Relaxed crystal structures

HfS2 (R-3m), relaxed in HSE06+D3:
{"group": "R-3m", "cell": {"a": 3.603, "c": 17.394}, "sites": [["Hf", "3a", 0, 0, 0], ["S", "6c", 0, 0, 0.2505]]}

Cs2O (R-3m), relaxed in HSE06+D3:
{"group": "R-3m", "cell": {"a": 4.106, "c": 18.921}, "sites": [["O", "3a", 0, 0, 0], ["Cs", "6c", 0, 0, 0.2543]]}

Rb2O (Fm-3m), relaxed in HSE06+D3:
{"group": "Fm-3m", "cell": {"a": 6.605}, "sites": [["Rb", "8c", 0.25, 0.25, 0.25], ["O", "4a", 0, 0, 0]]}

BaC2 (R-3m), relaxed in HSE06+D3:
{"group": "R-3m", "cell": {"a": 5.108, "c": 7.317}, "sites": [["Ba", "3a", 0, 0, 0], ["C", "6c", 0, 0, 0.4145]]}

Cs2O (R-3m), relaxed in HSE06+D3:
{"group": "R-3m", "cell": {"a": 4.073, "c": 20.86}, "sites": [["O", "3a", 0, 0, 0], ["Cs", "6c", 0, 0, 0.4059]]}

Rb2O (R-3m), relaxed in HSE06+D3:
{"group": "R-3m", "cell": {"a": 4.1, "c": 18.364}, "sites": [["O", "3a", 0, 0, 0], ["Rb", "6c", 0, 0, 0.4036]]}

Cs2S (R-3m), relaxed in r2SCAN+rVV10:
{"group": "R-3m", "cell": {"a": 5.194, "c": 21.705}, "sites": [["S", "3a", 0, 0, 0], ["Cs", "6c", 0, 0, 0.4039]]}

K2O (R-3m), relaxed in HSE06+D3:
{"group": "R-3m", "cell": {"a": 4.019, "c": 16.59}, "sites": [["O", "3a", 0, 0, 0], ["K", "6c", 0, 0, 0.4012]]}

Si2O (R-3m), relaxed in r2SCAN:
{"group": "R-3m", "cell": {"a": 3.89, "c": 12.161}, "sites": [["O", "3a", 0, 0, 0], ["Si", "6c", 0, 0, 0.1352]]}
